Relaxed surfaces of TeSe4Zn5 (I-4)

Miller indices refer to the conventional cell with roughly a = 9.1 Å, c = 5.8 Å. A slab's termination, or an adsorbate's site, needn't be the most stable one. Unless it was free, the lattice is the bulk crystal's, which may come from another functional.

A (120) slab (24 Se, 6 Te and 30 Zn atoms), relaxed in r2SCAN:
60
Lattice="5.7554 0 0 0 20.3428 0 0 0 24.6082" pbc="T T F"
Te 2.854 14.233 6.874
Se 2.835 2.124 7.09
Se 2.882 6.087 7.102
Se 2.861 10.106 7.121
Se 2.85 18.304 7.064
Zn 3.858 0.044 7.649
Zn 4.034 12.102 7.693
Zn 4.064 16.35 7.704
Zn 4.003 4.085 7.788
Zn 3.966 8.102 7.786
Zn 1.476 6.115 9.092
Zn 1.483 14.226 9.116
Zn 1.604 2.139 9.187
Zn 1.536 10.154 9.161
Zn 1.609 18.217 9.156
Te 0.087 0.006 9.277
Se 0.093 4.083 9.326
Se 0.094 8.153 9.278
Se 0.096 12.172 9.256
Se 0.098 16.264 9.302
Se 2.962 10.162 11.218
Zn 4.319 12.22 11.208
Se 2.945 14.271 11.159
Se 2.952 2.045 11.299
Te 2.951 6.103 11.288
Zn 4.492 8.223 11.345
Zn 4.4 16.266 11.317
Se 2.943 18.274 11.259
Zn 4.484 3.984 11.403
Zn 4.309 20.334 11.415
Zn 1.606 14.325 13.206
Zn 1.431 18.318 13.193
Se 0.066 0.035 13.35
Zn 1.522 2.042 13.291
Zn 1.614 10.085 13.263
Te 0.073 12.205 13.32
Se 0.074 16.264 13.309
Se 0.068 4.038 13.449
Zn 1.441 6.089 13.4
Se 0.084 8.146 13.39
Se 2.975 2.045 15.306
Se 2.972 10.155 15.33
Se 2.971 14.225 15.282
Te 2.964 18.302 15.331
Se 2.974 6.136 15.352
Zn 4.414 8.155 15.447
Zn 4.482 16.17 15.421
Zn 4.487 0.091 15.453
Zn 4.361 4.083 15.492
Zn 4.354 12.194 15.516
Zn 1.088 10.206 16.822
Zn 1.125 14.224 16.82
Zn 1.186 1.959 16.904
Zn 1.157 6.207 16.915
Zn 0.98 18.265 16.959
Se 5.727 0.004 17.544
Se 5.739 8.202 17.487
Se 0.004 12.221 17.506
Se 5.713 16.184 17.518
Te 5.732 4.076 17.734

A (312) slab (24 Se, 6 Te and 30 Zn atoms), relaxed in r2SCAN with the first 20 atoms held:
60
Lattice="7.0473 0 0 2.3469 16.6114 0 0 0 24.6462" pbc="T T F"
Zn 5.926 4.174 11.199
Se 1.189 3.351 11.301
Se 5.898 6.636 11.328
Zn 3.54 7.352 11.296
Te 3.522 9.967 11.31
Zn 8.105 10.842 11.333
Se 8.196 13.295 11.287
Zn 5.871 14.12 11.31
Se 5.852 16.588 11.324
Zn 1.217 0.889 11.412
Zn 2.401 14.142 13.234
Zn 4.715 0.708 13.331
Te 4.697 3.323 13.345
Se 2.324 6.65 13.322
Zn 7.046 7.476 13.345
Se 4.711 13.318 13.335
Zn 2.233 4.198 13.367
Se 7.027 9.944 13.359
Zn 4.739 10.856 13.447
Se 2.373 16.603 13.362
Te 5.96 6.729 6.965
Se 3.651 0.043 7.111
Se 1.308 3.402 7.121
Se 3.53 10.036 7.095
Se 8.246 13.291 7.137
Zn 1.598 1.105 7.652
Zn 6.218 4.286 7.714
Zn 3.74 7.753 7.76
Zn 8.515 11.013 7.78
Zn 6.199 14.364 7.776
Zn 4.7 10.805 9.092
Zn 4.568 0.837 9.232
Zn 2.329 4.144 9.21
Zn 2.316 13.972 9.188
Se 4.664 3.312 9.266
Se 2.302 6.615 9.316
Zn 7.013 7.474 9.261
Se 7.004 9.957 9.31
Se 4.692 13.267 9.294
Te 9.383 16.59 9.289
Se 5.845 6.629 15.329
Zn 1.146 0.823 15.434
Se 1.143 3.301 15.375
Zn 3.502 7.447 15.393
Se 3.504 9.934 15.374
Zn 8.185 10.658 15.446
Te 8.198 13.275 15.364
Se 5.83 16.603 15.352
Zn 5.733 14.145 15.457
Zn 5.883 4.161 15.562
Zn 5.044 1.039 16.861
Zn 2.707 4.273 16.916
Zn 7.259 7.732 16.913
Zn 4.984 11.054 16.9
Zn 2.742 14.432 16.999
Se 0.103 0.122 17.524
Se 7.051 10.02 17.512
Se 4.787 3.309 17.564
Se 4.783 13.347 17.555
Te 2.44 6.709 17.687

A (130) slab (32 Se, 8 Te and 40 Zn atoms), relaxed in r2SCAN with the first 30 atoms held:
80
Lattice="11.5109 0 0 2.8777 14.3846 0 0 0 25.7677" pbc="T T F"
Zn 1.351 2.568 10.96
Zn 7.106 2.568 10.96
Se 5.759 4.607 11.194
Se 11.514 4.607 11.194
Zn 1.527 6.531 11.428
Zn 7.283 6.531 11.428
Te 5.755 8.631 11.737
Te 11.511 8.631 11.737
Zn 7.283 10.731 12.045
Zn 13.038 10.731 12.045
Se 5.759 12.655 12.279
Se 11.514 12.655 12.279
Zn 4.228 0.309 12.514
Zn 9.984 0.309 12.514
Se 2.874 2.335 12.884
Se 8.63 2.335 12.884
Zn 4.317 4.315 13.175
Zn 10.072 4.315 13.175
Se 2.874 6.296 13.467
Se 8.63 6.296 13.467
Zn 4.228 8.322 13.837
Zn 9.984 8.322 13.837
Se 2.881 10.361 14.071
Se 8.637 10.361 14.071
Zn 4.405 12.284 14.305
Zn 10.16 12.284 14.305
Te 0 0 14.614
Te 5.755 0 14.614
Zn 1.527 2.1 14.922
Zn 7.283 2.1 14.922
Se 5.738 5.164 6.975
Se 5.657 9.231 7.586
Se 11.333 9.368 7.552
Zn 6.637 7.057 7.877
Se 5.631 13.162 8.187
Se 11.378 13.267 8.204
Zn 12.901 7.961 8.366
Zn 6.745 11.102 8.543
Te 8.404 2.848 8.611
Zn 12.499 11.246 8.567
Te 2.657 2.873 8.676
Zn 4.641 4.541 8.923
Zn 3.886 0.69 9.038
Zn 9.716 0.733 9.104
Se 8.633 6.921 9.382
Se 2.977 6.784 9.46
Zn 9.702 4.755 9.617
Zn 4.311 8.9 9.568
Zn 9.984 8.954 9.619
Se 2.884 10.921 10.005
Se 8.645 10.968 10.018
Zn 4.358 12.918 10.233
Zn 10.081 12.972 10.248
Se 5.733 0.537 10.592
Se 11.532 0.508 10.635
Se 5.772 4.069 15.143
Se 11.542 4.063 15.119
Zn 1.44 6.054 15.508
Zn 7.187 6.054 15.523
Se 11.536 8.098 15.736
Se 5.757 8.109 15.762
Zn 7.258 10.106 16.1
Zn 12.918 10.12 16.06
Se 5.915 12.196 16.24
Zn 12.398 14.277 16.24
Se 11.452 12.064 16.404
Zn 3.971 3.748 16.707
Zn 9.747 3.781 16.676
Zn 4.509 0.108 16.981
Se 2.748 1.765 17.014
Se 8.469 1.819 17.057
Zn 3.931 7.836 17.291
Zn 9.707 7.955 17.288
Zn 4.329 11.09 17.394
Te 2.7 5.697 17.797
Te 8.515 5.748 17.771
Zn 9.444 12.004 17.922
Se 8.51 9.807 18.143
Se 2.702 9.745 18.171
Se 8.585 13.897 18.874
